Relaxed structures: Fm-3m RbCl(110) on Immm CsS(011)

3 cells of RbCl(110) on 3 of CsS(011), with [001] along [11-1]; the film is strained by +1.2% and −3.8% in the plane and −0.1% along its normal. The learned potential PET-MAD placed the film on the substrate, for up to three pairs of terminations. DFT then relaxed up to 6 Å on each side of the interface, with the rest of the substrate held and the rest of the film rigid, and the same atoms of each slab alone.

The interface (24 Cl, 24 Cs, 24 Rb and 24 S atoms), relaxed in r2SCAN+rVV10:
96
Lattice="2.5659 5.7597 0 -12.8294 5.7597 0 0 0 51.84" pbc="T T F"
Cs -5.136 2.55 6.789
Cs -0.004 2.55 6.789
Cs -7.702 8.31 6.789
S -10.271 6.061 7.291
S -5.139 6.061 7.291
S -0.007 6.061 7.291
S -2.573 1.634 8.938
S -10.27 7.394 8.938
S -5.139 7.394 8.938
Cs -7.705 5.11 9.44
Cs -2.573 5.11 9.44
Cs -10.271 10.87 9.44
Cs -2.566 1.47 12.435
Cs -10.264 7.229 12.435
Cs -5.132 7.229 12.435
S -7.698 4.945 12.955
S -2.566 4.945 12.955
S -10.264 10.705 12.955
S 0 0.525 14.579
S -7.698 6.285 14.579
S -2.566 6.285 14.579
Cs -5.132 4.001 15.098
Cs 0 4.001 15.098
Cs -7.698 9.761 15.098
Cs 0 0.376 18.09
Cs -7.698 6.135 18.09
Cs -2.566 6.135 18.09
S -5.132 3.851 18.61
S 0 3.851 18.61
S -7.698 9.611 18.61
S -10.264 5.191 20.234
S -5.132 5.191 20.234
S 0 5.191 20.234
Cs -2.566 2.907 20.753
Cs -10.264 8.667 20.753
Cs -5.132 8.667 20.753
Cs -10.434 4.859 23.741
Cs -4.994 5.224 23.672
Cs -0.04 4.843 23.767
S -10.446 8.205 24.229
S -2.671 2.655 24.254
S -5.011 8.777 24.267
S -7.565 4.512 25.764
S -2.61 4.003 25.881
S -10.502 9.349 26.003
Cs -0.287 1.275 26.347
Cs -2.631 7.524 26.402
Cs -7.415 7.968 26.49
Rb -6.214 4.903 28.849
Rb -1.694 3.813 28.982
Cl -0.313 6.641 28.955
Rb -10.224 7.737 29.002
Cl -8.794 10.569 29.025
Cl -4.896 7.759 29.062
Cl -8.136 6.383 31.137
Cl 0.435 2.736 31.223
Cl -3.945 4.383 31.216
Rb 1.776 5.592 31.199
Rb -6.843 9.257 31.215
Rb -2.597 7.244 31.25
Rb -1.724 3.524 33.527
Rb -6 5.444 33.527
Cl -0.441 6.404 33.527
Rb -10.276 7.364 33.527
Cl -4.717 8.324 33.527
Cl -8.994 10.243 33.527
Cl 0.415 2.564 35.841
Cl -3.862 4.484 35.841
Rb 1.698 5.444 35.841
Cl -8.138 6.404 35.841
Rb -2.579 7.364 35.841
Rb -6.855 9.284 35.841
Rb -1.724 3.524 38.155
Rb -6 5.444 38.155
Cl -0.441 6.404 38.155
Rb -10.276 7.364 38.155
Cl -4.717 8.324 38.155
Cl -8.994 10.243 38.155
Cl 0.415 2.564 40.47
Cl -3.862 4.484 40.47
Rb 1.698 5.444 40.47
Cl -8.138 6.404 40.47
Rb -2.579 7.364 40.47
Rb -6.855 9.284 40.47
Rb -1.717 3.529 42.803
Rb -5.993 5.449 42.803
Cl -0.44 6.415 42.838
Rb -10.27 7.369 42.803
Cl -4.717 8.335 42.838
Cl -8.993 10.255 42.838
Cl 0.42 2.565 45.032
Cl -3.856 4.485 45.032
Rb 1.693 5.448 45.033
Cl -8.133 6.404 45.032
Rb -2.583 7.368 45.033
Rb -6.859 9.288 45.033

The strained slab of Fm-3m RbCl(110) alone (24 Cl and 24 Rb atoms), relaxed in r2SCAN+rVV10:
48
Lattice="2.5659 5.7597 0 -12.8294 5.7597 0 0 0 30.24" pbc="T T F"
Rb -1.719 3.54 7.105
Rb -6.008 5.438 7.108
Cl -0.43 6.421 7.082
Rb -10.285 7.36 7.103
Cl -4.715 8.315 7.082
Cl -8.994 10.236 7.079
Cl 0.415 2.571 9.301
Cl -3.862 4.491 9.3
Rb 1.704 5.447 9.31
Cl -8.143 6.403 9.299
Rb -2.575 7.367 9.309
Rb -6.857 9.28 9.306
Rb -1.725 3.52 11.655
Rb -6.001 5.44 11.655
Cl -0.442 6.4 11.655
Rb -10.278 7.36 11.655
Cl -4.718 8.32 11.655
Cl -8.995 10.24 11.655
Cl 0.413 2.56 13.969
Cl -3.863 4.48 13.969
Rb 1.696 5.44 13.969
Cl -8.139 6.4 13.969
Rb -2.58 7.36 13.969
Rb -6.856 9.28 13.969
Rb -1.725 3.52 16.284
Rb -6.001 5.44 16.284
Cl -0.442 6.4 16.284
Rb -10.278 7.36 16.284
Cl -4.718 8.32 16.284
Cl -8.995 10.24 16.284
Cl 0.413 2.56 18.598
Cl -3.863 4.48 18.598
Rb 1.696 5.44 18.598
Cl -8.139 6.4 18.598
Rb -2.58 7.36 18.598
Rb -6.856 9.28 18.598
Rb -1.718 3.526 20.931
Rb -5.994 5.446 20.931
Rb -10.271 7.366 20.931
Cl -0.442 6.412 20.966
Cl -4.718 8.332 20.966
Cl -8.995 10.251 20.966
Cl 0.419 2.561 23.16
Cl -3.857 4.481 23.16
Rb 1.692 5.444 23.161
Cl -8.134 6.401 23.16
Rb -2.584 7.364 23.161
Rb -6.861 9.284 23.161
